Relaxed structures from a DFT study of interstitial H near the interface of SiO2 on the polar faces of GaN

They can include metastable forms and reference structures, such as a clean host or a free molecule. Learned potentials proposed many of the starting structures, and made any amorphous part.

A periodic cell (Ga79H7N75O73Si33, charge -1), relaxed in r2SCAN:
267
Lattice="11.4786 0 0 -0.4415 11.4701 0 0.483 -0.349 25.1699" pbc="T T T"
N 2.306 8.873 0.431
N 8.463 7.233 0.504
N 4.598 11.143 0.605
N 9.387 4.208 0.677
N 6.253 4.903 0.73
N 3.23 5.761 0.702
N 0.123 6.503 0.705
N 5.414 8.04 0.682
N 1.897 0.484 0.836
N 1.023 3.492 0.827
N 10.721 9.582 0.81
N 7.718 10.383 0.826
N 10.321 1.208 0.885
N 7.204 1.948 0.88
N 4.129 2.74 0.956
Ga 4.076 9.376 1.223
Ga 8.019 5.458 1.258
Ga 1.883 7.085 1.268
Ga 10.263 7.756 1.26
Ga 7.202 8.577 1.328
Ga 1.035 10.117 1.327
Ga 6.764 0.144 1.396
Ga 3.721 0.908 1.365
Ga 8.985 2.455 1.423
Ga 2.781 4.018 1.418
Ga 11.131 4.76 1.352
Ga 5.005 6.227 1.368
Ga 0.571 1.728 1.488
Ga 5.896 3.21 1.527
Ga 9.46 10.904 1.472
N 8.063 5.527 3.232
N 1.904 7.073 3.245
N 10.264 7.79 3.241
N 4.099 9.347 3.218
N 6.765 0.152 3.349
N 3.682 0.917 3.337
N 2.801 4.008 3.339
N 11.159 4.743 3.296
N 5.001 6.284 3.303
N 7.197 8.562 3.273
N 1.029 10.102 3.284
N 0.592 1.705 3.396
N 8.969 2.46 3.362
N 5.895 3.214 3.436
N 9.424 10.845 3.381
Ga 9.382 4.267 3.945
Ga 3.229 5.799 3.941
Ga 0.127 6.529 3.924
Ga 8.516 7.283 3.936
Ga 5.423 8.077 3.922
Ga 2.354 8.843 3.935
Ga 10.75 9.557 3.949
Ga 1.907 0.417 3.995
Ga 10.296 1.172 3.994
Ga 7.227 1.932 4.036
Ga 4.108 2.708 4.002
Ga 1.03 3.503 3.97
Ga 6.33 5.024 3.982
Ga 7.647 10.339 3.974
Ga 4.555 11.111 3.969
N 1.877 0.439 5.945
N 10.278 1.083 5.895
N 4.131 2.716 5.947
N 1.103 3.513 5.864
N 9.342 4.308 5.862
N 6.312 5.031 5.928
N 3.257 5.809 5.884
N 0.137 6.506 5.888
N 8.514 7.308 5.898
N 5.438 8.079 5.892
N 2.359 8.856 5.893
N 10.764 9.551 5.9
N 7.637 10.333 5.926
N 4.561 11.122 5.929
N 7.244 1.949 5.967
Ga 3.65 0.927 6.548
Ga 2.808 4.029 6.525
Ga 1.906 7.054 6.501
Ga 10.295 7.782 6.535
Ga 9.424 10.81 6.54
Ga 6.786 0.169 6.57
Ga 0.507 1.784 6.607
Ga 9.082 2.487 6.587
Ga 5.913 3.23 6.56
Ga 11.146 4.644 6.564
Ga 8.065 5.538 6.584
Ga 5.002 6.303 6.568
Ga 7.199 8.569 6.572
Ga 4.124 9.339 6.569
Ga 1.023 10.122 6.568
H 10.754 2.937 7.232
N 1.957 7.072 8.434
N 6.787 0.151 8.53
N 3.681 0.922 8.502
N 8.904 2.45 8.542
N 5.867 3.248 8.513
N 2.758 4.042 8.472
N 11.167 4.804 8.525
N 5.02 6.297 8.535
N 10.279 7.831 8.493
N 7.222 8.575 8.542
N 4.152 9.332 8.546
N 9.455 10.845 8.503
N 0.663 1.666 8.618
N 8.062 5.522 8.563
N 1.044 10.101 8.55
Ga 0.186 6.579 9.021
Ga 10.291 1.2 9.06
Ga 4.071 2.752 9.056
Ga 1.006 3.519 9.135
Ga 9.404 4.225 9.146
Ga 2.363 8.814 9.144
Ga 4.575 11.148 9.115
Ga 1.965 0.389 9.214
Ga 7.167 1.956 9.163
Ga 6.291 5.004 9.237
Ga 3.243 5.799 9.166
Ga 8.537 7.3 9.199
Ga 5.486 8.049 9.209
Ga 10.764 9.576 9.202
Ga 7.697 10.362 9.177
N 4.016 2.782 10.945
N 0.252 6.573 10.895
N 10.295 1.194 10.976
N 7.147 1.962 11.121
N 9.387 4.208 11.1
N 3.262 5.804 11.09
N 2.399 8.83 11.102
N 7.756 10.384 11.125
N 4.558 11.176 11.091
N 0.965 3.523 11.162
N 8.534 7.286 11.189
N 5.508 8.074 11.239
N 10.811 9.508 11.219
N 1.977 0.42 11.316
N 6.239 4.978 11.262
Ga 0.556 1.687 11.48
Ga 4.156 9.373 11.483
Ga 11.131 4.885 11.601
Ga 6.815 0.164 11.727
Ga 3.789 1.068 11.748
Ga 8.951 2.416 11.721
Ga 5.747 3.139 11.722
Ga 10.37 7.64 11.668
Ga 9.546 10.894 11.742
Ga 2.769 4.046 11.78
Ga 8.045 5.462 11.773
Ga 1.929 7.031 11.796
Ga 7.293 8.638 11.9
Ga 1.092 10.048 11.921
Ga 4.937 6.296 11.964
O 10.659 6.027 13.087
O 4.879 2.024 13.205
H 2.775 3.968 13.305
H 1.749 6.908 13.305
O 10.712 -0.015 13.357
O 6.093 11.187 13.432
O 8.868 1.897 13.46
O 8.187 5.307 13.567
O 7.435 8.927 13.707
O 1.398 9.676 13.662
O 4.772 6.393 13.797
Si 9.616 5.553 14.249
Si 9.696 0.811 14.328
Si 6.969 10.298 14.45
Si 4.941 2.387 14.808
O 6.039 3.601 14.881
O 10.114 4.201 14.963
O 3.127 8.067 14.987
Si 2.308 9.463 14.955
O 3.422 10.657 14.969
O 8.254 11.167 14.977
Si 3.904 6.655 15.135
O 3.49 2.875 15.33
O 2.799 5.453 15.33
O 9.623 6.785 15.305
O 10.541 1.618 15.464
O 5.407 1.148 15.73
O 0.956 3.45 15.675
O 5.936 10.106 15.703
Si 10.863 3.139 15.92
Si 2.465 3.983 15.923
O 7.352 5.797 16.044
Si 4.641 11.04 15.974
Si 6.759 4.271 16.173
O 1.441 9.55 16.305
Si 8.498 6.904 16.445
O 4.767 6.738 16.552
O 7.88 3.246 16.711
O 8.134 8.476 16.656
O 10.414 9.885 16.874
O 5.604 4.393 17.312
O 10.33 3.295 17.468
O 2.599 4.063 17.512
Si 0.412 9.599 17.515
Si 8.933 9.627 17.491
O 4.151 10.802 17.496
O 7.981 10.916 17.708
Si 5.246 5.884 17.866
O 9.092 6.443 17.879
Si 8.803 3.154 18.05
O 0.451 8.18 18.32
O 0.847 10.807 18.527
O 6.576 6.376 18.705
O 8.544 1.774 18.835
Si 2.697 4.838 18.907
O 4.033 5.764 18.924
Si 4.8 -0.167 19.019
Si 7.931 0.29 19.013
O 9.295 9.167 19.011
O 8.347 4.321 19.092
O 1.415 5.798 19.143
Si 8.117 5.93 19.071
O 6.339 0.297 19.165
O 3.906 1.168 19.255
Si 0.954 7.287 19.578
O 2.798 3.644 19.973
O 3.953 10.065 20.007
Si 1.126 -0.162 20.069
O 2.252 8.01 20.216
O 1.597 1.365 20.336
Si 3.064 2.09 20.298
Si 9.364 10.081 20.357
O 8.066 11.04 20.356
O 8.583 6.583 20.466
O 10.615 11.099 20.462
O 11.214 7.106 20.651
Si 2.816 9.351 20.931
O 1.583 10.393 21.046
Si 9.752 7.341 21.297
O 9.457 8.927 21.468
O 3.952 2.193 21.641
O 5.335 0.041 22.33
O 3.23 8.917 22.443
Si 4.829 1.489 22.788
O 9.657 6.754 22.826
O 5.725 8.98 23.401
O 6.052 2.253 23.537
O 4.925 4.488 23.489
O 11.068 4.607 23.514
O 2.335 5.067 23.541
O 1.116 7.668 23.504
O 9.796 2.244 23.588
O 8.366 4.416 23.608
O 1.127 1.194 23.707
O 6.977 6.582 23.65
O 7.789 -0.23 23.775
O 4.283 6.929 23.788
Si 2.294 8.711 23.777
O 8.32 8.655 23.814
Ga 5.6 10.721 23.785
O 9.91 10.667 23.799
O 3.698 1.071 23.938
Ga 0.766 5.914 23.922
Si 8.53 7.073 23.944
O 1.669 10.219 23.855
Si 9.799 3.782 24.027
Ga 6.607 4.016 23.958
Ga 10.863 0.905 24.09
Si 3.783 5.401 24.08
Si 5.739 7.58 24.085
Si 8.444 10.19 24.229
Si 2.322 0.296 24.251
H 7.653 1.562 25.025
H 1.515 3.09 24.973
H 11.161 9.339 24.962
H 4.697 2.401 25.111

A periodic cell (Ga79H7N75O73Si33, charge -1), relaxed in r2SCAN:
267
Lattice="11.4786 0 0 -0.4415 11.4701 0 0.483 -0.349 25.1699" pbc="T T T"
N 2.3 8.867 0.42
N 8.458 7.221 0.503
N 4.597 11.121 0.594
N 9.384 4.192 0.682
N 6.253 4.892 0.723
N 3.22 5.746 0.692
N 0.11 6.491 0.698
N 5.411 8.027 0.67
N 1.881 0.475 0.834
N 1.006 3.479 0.832
N 10.706 9.579 0.822
N 7.719 10.369 0.84
N 10.314 1.203 0.907
N 7.201 1.934 0.884
N 4.11 2.728 0.942
Ga 1.873 7.078 1.247
Ga 4.073 9.356 1.222
Ga 3.716 0.888 1.341
Ga 8.02 5.445 1.257
Ga 10.253 7.749 1.255
Ga 7.192 8.562 1.334
Ga 1.025 10.104 1.321
Ga 6.756 0.128 1.396
Ga 8.974 2.446 1.444
Ga 2.762 4.004 1.415
Ga 11.124 4.75 1.363
Ga 4.999 6.214 1.355
Ga 0.565 1.72 1.509
Ga 5.88 3.195 1.508
Ga 9.452 10.903 1.503
N 8.078 5.51 3.228
N 1.882 7.072 3.21
N 10.248 7.791 3.237
N 4.092 9.317 3.216
N 6.749 0.135 3.349
N 3.675 0.879 3.304
N 2.77 3.985 3.337
N 11.156 4.732 3.315
N 4.988 6.261 3.283
N 7.182 8.546 3.281
N 1.016 10.084 3.275
N 0.584 1.695 3.424
N 8.947 2.45 3.391
N 5.868 3.2 3.41
N 9.412 10.86 3.421
Ga 3.203 5.791 3.908
Ga 0.118 6.536 3.902
Ga 8.505 7.271 3.936
Ga 5.407 8.037 3.947
Ga 2.344 8.826 3.927
Ga 1.91 0.388 3.969
Ga 10.287 1.187 4.037
Ga 7.178 1.922 4.033
Ga 4.082 2.674 3.975
Ga 1.021 3.492 4.019
Ga 9.383 4.252 3.968
Ga 6.33 5.007 3.953
Ga 10.738 9.553 3.951
Ga 7.628 10.326 3.983
Ga 4.541 11.08 3.964
N 3.163 5.831 5.808
N 1.881 0.382 5.919
N 4.065 2.617 5.886
N 1.047 3.482 5.946
N 9.401 4.247 5.915
N 6.387 5.02 5.861
N 0.108 6.537 5.873
N 8.51 7.296 5.897
N 5.414 8.005 5.913
N 2.341 8.851 5.888
N 10.741 9.568 5.902
N 7.627 10.327 5.935
N 4.549 11.066 5.925
N 10.287 1.177 5.979
N 7.151 1.942 5.964
Ga 3.65 0.873 6.542
Ga 8.923 2.464 6.543
Ga 11.179 4.731 6.534
Ga 1.889 7.059 6.486
Ga 10.264 7.802 6.538
Ga 9.408 10.83 6.548
Ga 6.749 0.148 6.571
Ga 0.607 1.701 6.568
Ga 5.781 3.295 6.588
Ga 2.871 4.037 6.588
Ga 8.079 5.518 6.576
Ga 4.948 6.143 6.606
Ga 7.165 8.537 6.571
Ga 4.12 9.283 6.572
Ga 1.009 10.091 6.574
H 4.506 4.517 7.227
N 1.934 7.044 8.426
N 6.771 0.131 8.535
N 3.646 0.91 8.505
N 0.603 1.664 8.531
N 8.931 2.45 8.476
N 11.133 4.717 8.483
N 10.266 7.797 8.497
N 7.206 8.562 8.544
N 9.437 10.81 8.501
N 5.879 3.197 8.559
N 2.672 4.002 8.557
N 8.032 5.509 8.552
N 5.003 6.321 8.603
N 4.129 9.325 8.555
N 1.019 10.092 8.555
Ga 10.273 1.171 9.02
Ga 0.167 6.517 8.999
Ga 4.052 2.746 9.068
Ga 9.366 4.222 9.129
Ga 2.341 8.791 9.137
Ga 4.546 11.14 9.122
Ga 1.912 0.4 9.22
Ga 7.183 1.933 9.15
Ga 0.958 3.456 9.203
Ga 6.257 4.985 9.241
Ga 3.225 5.767 9.185
Ga 8.51 7.279 9.197
Ga 5.47 8.051 9.229
Ga 10.751 9.543 9.203
Ga 7.679 10.338 9.17
N 10.237 1.18 10.904
N 0.228 6.519 10.87
N 3.989 2.759 10.962
N 7.138 1.945 11.107
N 9.355 4.205 11.076
N 3.226 5.768 11.121
N 2.375 8.798 11.093
N 7.744 10.363 11.127
N 4.537 11.154 11.115
N 0.893 3.426 11.239
N 8.511 7.267 11.186
N 1.93 0.405 11.29
N 6.219 4.956 11.271
N 5.491 8.065 11.265
N 10.795 9.486 11.251
Ga 4.128 9.346 11.489
Ga 11.104 4.84 11.609
Ga 6.801 0.153 11.71
Ga 3.747 1.047 11.735
Ga 0.438 1.573 11.708
Ga 8.929 2.414 11.678
Ga 5.727 3.116 11.721
Ga 10.352 7.597 11.659
Ga 9.541 10.903 11.682
Ga 2.719 3.998 11.8
Ga 8.017 5.446 11.776
Ga 1.895 7 11.792
Ga 7.279 8.618 11.902
Ga 1.1 10.032 11.912
Ga 4.918 6.27 11.963
O 10.644 6.035 13.068
O 10.956 0.309 13.203
O 4.891 2.039 13.219
H 2.732 3.935 13.328
H 1.675 6.955 13.302
O 6.652 -0.171 13.456
O 8.956 2.001 13.45
O 8.189 5.307 13.573
O 7.437 8.94 13.701
O 1.48 9.774 13.664
O 4.811 6.375 13.799
Si 9.614 5.579 14.247
Si 9.831 0.927 14.266
Si 7.086 10.356 14.415
Si 4.971 2.422 14.814
O 8.497 11.133 14.783
O 6.068 3.638 14.883
O 3.175 8.085 14.926
Si 2.394 9.501 14.944
O 10.141 4.254 14.988
O 3.554 10.651 14.965
Si 3.943 6.675 15.125
O 2.826 5.491 15.335
O 9.634 6.831 15.28
O 3.524 2.911 15.35
O 10.596 1.678 15.482
O 0.99 3.505 15.69
O 6.109 10.232 15.722
O 5.448 1.201 15.754
Si 10.902 3.204 15.943
Si 2.503 4.023 15.933
O 7.378 5.843 16.043
Si 4.749 11.081 15.979
Si 6.787 4.314 16.169
O 1.538 9.574 16.304
Si 8.529 6.947 16.439
O 4.798 6.787 16.544
O 7.915 3.295 16.713
O 8.19 8.524 16.661
O 10.5 9.881 16.857
O 5.635 4.441 17.311
O 10.363 3.348 17.486
O 2.633 4.11 17.522
Si 0.496 9.6 17.507
Si 9.021 9.657 17.488
O 4.239 10.802 17.49
O 8.106 10.979 17.685
Si 5.281 5.935 17.858
O 9.128 6.475 17.869
Si 8.831 3.205 18.055
O 0.523 8.175 18.302
O 0.913 10.803 18.529
O 6.612 6.433 18.692
O 8.579 1.823 18.837
Si 2.754 4.87 18.921
O 4.072 5.821 18.922
Si 4.876 -0.171 19.018
Si 8.009 0.321 18.997
O 9.374 9.201 19.01
O 6.418 0.288 19.148
O 8.368 4.368 19.097
Si 8.147 5.977 19.064
O 1.465 5.81 19.196
O 3.983 1.165 19.261
Si 0.997 7.308 19.592
O 2.905 3.664 19.966
O 4.026 10.057 20.004
Si 1.194 -0.131 20.059
O 2.275 8.055 20.235
O 1.644 1.409 20.277
Si 3.127 2.102 20.282
O 8.144 11.078 20.341
Si 9.433 10.109 20.36
O 8.61 6.632 20.457
O 10.692 11.114 20.473
O 11.24 7.137 20.647
Si 2.873 9.385 20.942
O 1.679 10.471 21.051
Si 9.781 7.37 21.302
O 9.496 8.957 21.475
O 3.971 2.183 21.652
O 5.36 0.029 22.324
O 3.249 8.941 22.463
Si 4.84 1.467 22.794
O 9.671 6.761 22.822
O 5.744 8.961 23.379
O 4.927 4.476 23.48
O 11.065 4.591 23.513
O 2.334 5.054 23.529
O 1.129 7.649 23.489
O 6.052 2.238 23.552
O 9.789 2.228 23.595
O 8.369 4.406 23.604
O 6.986 6.571 23.64
O 1.121 1.194 23.709
O 7.795 -0.242 23.788
O 4.287 6.915 23.778
O 8.33 8.649 23.816
Si 2.289 8.709 23.776
Ga 5.608 10.696 23.781
O 9.917 10.661 23.819
O 3.698 1.028 23.928
Ga 0.764 5.898 23.916
Si 8.535 7.065 23.94
O 1.633 10.205 23.855
Si 9.797 3.767 24.03
Ga 6.609 4.006 23.955
Ga 10.861 0.9 24.11
Si 3.783 5.388 24.07
Si 5.744 7.566 24.073
Si 2.307 0.282 24.248
Si 8.451 10.18 24.243
H 7.665 1.544 25.029
H 1.487 3.068 24.979
H 11.132 9.354 24.976
H 4.674 2.398 25.098

A periodic cell (Ga79H7N75O73Si33, net moment 1 μB), relaxed in r2SCAN:
267
Lattice="11.4786 0 0 -0.4415 11.4701 0 0.483 -0.349 25.1699" pbc="T T T"
N 2.305 8.849 0.417
N 8.462 7.199 0.5
N 4.597 11.112 0.583
N 9.387 4.18 0.69
N 6.253 4.881 0.737
N 3.222 5.733 0.692
N 0.127 6.481 0.682
N 5.41 8.013 0.658
N 1.893 0.463 0.828
N 1.022 3.462 0.821
N 10.715 9.566 0.798
N 7.726 10.362 0.823
N 10.325 1.18 0.879
N 7.197 1.919 0.864
N 4.11 2.72 0.943
Ga 8.019 5.429 1.245
Ga 1.885 7.064 1.244
Ga 10.268 7.739 1.214
Ga 4.073 9.348 1.2
Ga 3.721 0.88 1.335
Ga 11.143 4.739 1.319
Ga 4.993 6.209 1.34
Ga 7.193 8.558 1.289
Ga 1.033 10.091 1.3
Ga 6.758 0.11 1.369
Ga 8.979 2.412 1.394
Ga 2.769 3.996 1.421
Ga 0.57 1.702 1.483
Ga 5.879 3.173 1.491
Ga 9.46 10.885 1.476
N 1.901 7.044 3.229
N 10.274 7.78 3.204
N 7.18 8.547 3.242
N 4.094 9.314 3.2
N 6.752 0.119 3.327
N 3.68 0.886 3.314
N 8.952 2.407 3.348
N 11.177 4.72 3.278
N 8.068 5.49 3.276
N 4.976 6.261 3.282
N 1.027 10.069 3.261
N 0.586 1.674 3.403
N 5.865 3.174 3.407
N 2.777 3.974 3.353
N 9.421 10.835 3.399
Ga 8.525 7.314 3.847
Ga 9.429 4.188 3.865
Ga 6.269 4.979 3.907
Ga 3.211 5.769 3.942
Ga 0.129 6.52 3.886
Ga 5.412 8.049 3.91
Ga 2.351 8.813 3.918
Ga 10.755 9.542 3.936
Ga 4.543 11.075 3.95
Ga 1.916 0.372 3.957
Ga 10.296 1.153 4.012
Ga 7.19 1.892 3.997
Ga 4.083 2.668 3.997
Ga 1.016 3.465 3.986
Ga 7.635 10.32 3.961
N 9.427 4.191 5.843
N 8.525 7.311 5.838
N 1.898 0.374 5.906
N 7.173 1.912 5.932
N 4.089 2.688 5.945
N 1.008 3.452 5.916
N 6.303 4.992 5.892
N 3.24 5.754 5.887
N 0.128 6.513 5.859
N 5.432 8.035 5.878
N 2.353 8.818 5.873
N 10.752 9.548 5.887
N 7.636 10.313 5.913
N 4.547 11.08 5.905
N 10.288 1.151 5.955
Ga 8.113 5.494 6.027
Ga 8.937 2.42 6.537
Ga 11.178 4.727 6.532
Ga 1.914 7.035 6.508
Ga 10.29 7.789 6.544
Ga 9.417 10.805 6.547
Ga 6.749 0.117 6.572
Ga 3.655 0.879 6.562
Ga 0.599 1.66 6.567
Ga 5.862 3.202 6.576
Ga 2.759 3.984 6.564
Ga 4.984 6.274 6.592
Ga 7.176 8.547 6.579
Ga 4.113 9.302 6.572
Ga 1.024 10.072 6.578
H 7.583 5.614 7.875
N 1.918 7.037 8.427
N 6.755 0.129 8.516
N 3.638 0.879 8.502
N 0.596 1.658 8.517
N 8.908 2.447 8.455
N 5.832 3.229 8.518
N 2.708 3.995 8.499
N 11.121 4.708 8.466
N 4.986 6.254 8.547
N 10.244 7.785 8.49
N 7.187 8.543 8.531
N 4.128 9.294 8.515
N 1.016 10.075 8.541
N 9.431 10.798 8.49
N 7.968 5.512 8.811
Ga 10.261 1.157 9.024
Ga 0.153 6.517 9.016
Ga 4.031 2.697 9.082
Ga 1.901 0.377 9.233
Ga 7.147 1.933 9.152
Ga 0.967 3.445 9.199
Ga 9.379 4.184 9.154
Ga 3.194 5.767 9.19
Ga 2.358 8.791 9.179
Ga 10.755 9.536 9.22
Ga 7.663 10.337 9.172
Ga 4.534 11.086 9.165
Ga 8.509 7.344 9.283
Ga 5.433 8.031 9.266
Ga 6.14 4.943 9.401
N 10.217 1.174 10.897
N 0.211 6.507 10.875
N 3.976 2.743 10.963
N 7.12 1.953 11.089
N 9.346 4.201 11.081
N 3.219 5.751 11.108
N 2.378 8.787 11.084
N 7.73 10.354 11.111
N 4.534 11.132 11.098
N 0.887 3.416 11.213
N 8.515 7.271 11.231
N 5.486 8.025 11.222
N 1.913 0.39 11.276
N 10.785 9.481 11.25
N 6.182 4.928 11.354
Ga 11.101 4.834 11.624
Ga 6.77 0.139 11.69
Ga 3.746 1.005 11.718
Ga 0.422 1.551 11.718
Ga 8.909 2.404 11.686
Ga 10.358 7.593 11.706
Ga 9.524 10.893 11.69
Ga 5.701 3.083 11.789
Ga 2.71 3.989 11.805
Ga 8.004 5.443 11.806
Ga 1.898 7.015 11.784
Ga 7.231 8.613 11.905
Ga 4.115 9.331 11.887
Ga 1.117 10.003 11.915
Ga 4.89 6.297 12.003
O 10.64 6.028 13.081
O 10.953 0.333 13.191
O 4.875 2.047 13.233
H 2.703 3.934 13.33
H 1.681 6.914 13.292
O 6.711 -0.067 13.454
O 8.969 2.029 13.456
O 8.19 5.29 13.59
O 7.412 8.98 13.685
O 1.411 9.762 13.685
O 4.77 6.393 13.828
Si 9.831 0.941 14.273
Si 9.61 5.578 14.271
Si 7.078 10.398 14.406
Si 4.958 2.43 14.832
O 8.51 11.14 14.786
O 6.057 3.644 14.891
O 10.142 4.263 15.015
O 3.109 8.083 14.996
Si 2.359 9.515 14.952
O 3.513 10.671 14.984
Si 3.904 6.689 15.159
O 3.508 2.919 15.349
O 9.615 6.844 15.284
O 2.801 5.491 15.361
O 10.594 1.683 15.49
O 0.982 3.502 15.72
O 6.087 10.255 15.697
O 5.429 1.21 15.768
Si 10.896 3.205 15.969
Si 2.494 4.022 15.957
O 7.364 5.848 16.049
Si 4.724 11.088 15.98
Si 6.775 4.319 16.181
O 1.505 9.629 16.314
Si 8.512 6.954 16.449
O 4.775 6.79 16.569
O 7.904 3.301 16.723
O 8.168 8.528 16.674
O 10.469 9.901 16.872
O 5.624 4.444 17.323
O 10.351 3.342 17.507
O 2.643 4.091 17.545
Si 0.468 9.623 17.515
Si 8.993 9.664 17.502
O 4.24 10.805 17.499
O 8.066 10.976 17.703
Si 5.265 5.935 17.876
O 9.114 6.477 17.876
Si 8.816 3.204 18.068
O 0.506 8.189 18.298
O 0.878 10.814 18.557
O 6.598 6.435 18.706
O 8.564 1.824 18.853
Si 2.741 4.868 18.936
O 4.064 5.813 18.948
Si 4.859 -0.159 19.022
Si 7.984 0.327 19.015
O 9.358 9.209 19.024
O 8.354 4.368 19.11
Si 8.132 5.976 19.069
O 6.394 0.31 19.18
O 1.451 5.815 19.185
O 3.953 1.17 19.268
Si 0.984 7.313 19.577
O 2.869 3.67 19.996
O 4.01 10.067 20.008
Si 1.172 -0.13 20.087
O 2.263 8.053 20.233
O 1.627 1.407 20.322
Si 3.106 2.107 20.294
Si 9.413 10.113 20.375
O 8.124 11.082 20.36
O 8.596 6.628 20.466
O 10.673 11.114 20.519
O 11.233 7.145 20.644
Si 2.86 9.384 20.932
O 1.663 10.463 21.071
Si 9.773 7.371 21.291
O 9.471 8.953 21.488
O 3.971 2.191 21.659
O 5.363 0.031 22.31
O 3.253 8.935 22.456
Si 4.845 1.467 22.784
O 9.681 6.748 22.817
O 5.745 8.947 23.372
O 4.929 4.457 23.492
O 11.075 4.571 23.527
O 2.334 5.031 23.53
O 1.129 7.642 23.483
O 6.062 2.227 23.557
O 9.781 2.214 23.612
O 8.375 4.411 23.625
O 6.981 6.547 23.634
O 1.133 1.185 23.706
O 7.796 -0.259 23.777
O 4.283 6.899 23.773
O 8.321 8.62 23.832
Si 2.293 8.697 23.758
O 9.921 10.638 23.799
Ga 5.608 10.685 23.753
O 3.712 1.018 23.93
Ga 6.614 3.994 23.944
Ga 0.771 5.892 23.888
Si 8.536 7.034 23.924
O 1.637 10.191 23.863
Si 9.801 3.755 24.029
Ga 10.87 0.877 24.072
Si 3.781 5.372 24.064
Si 5.741 7.549 24.055
Si 2.321 0.271 24.236
Si 8.454 10.161 24.221
H 7.644 1.53 25.008
H 1.522 3.051 24.967
H 11.145 9.348 24.952
H 4.662 2.392 25.097
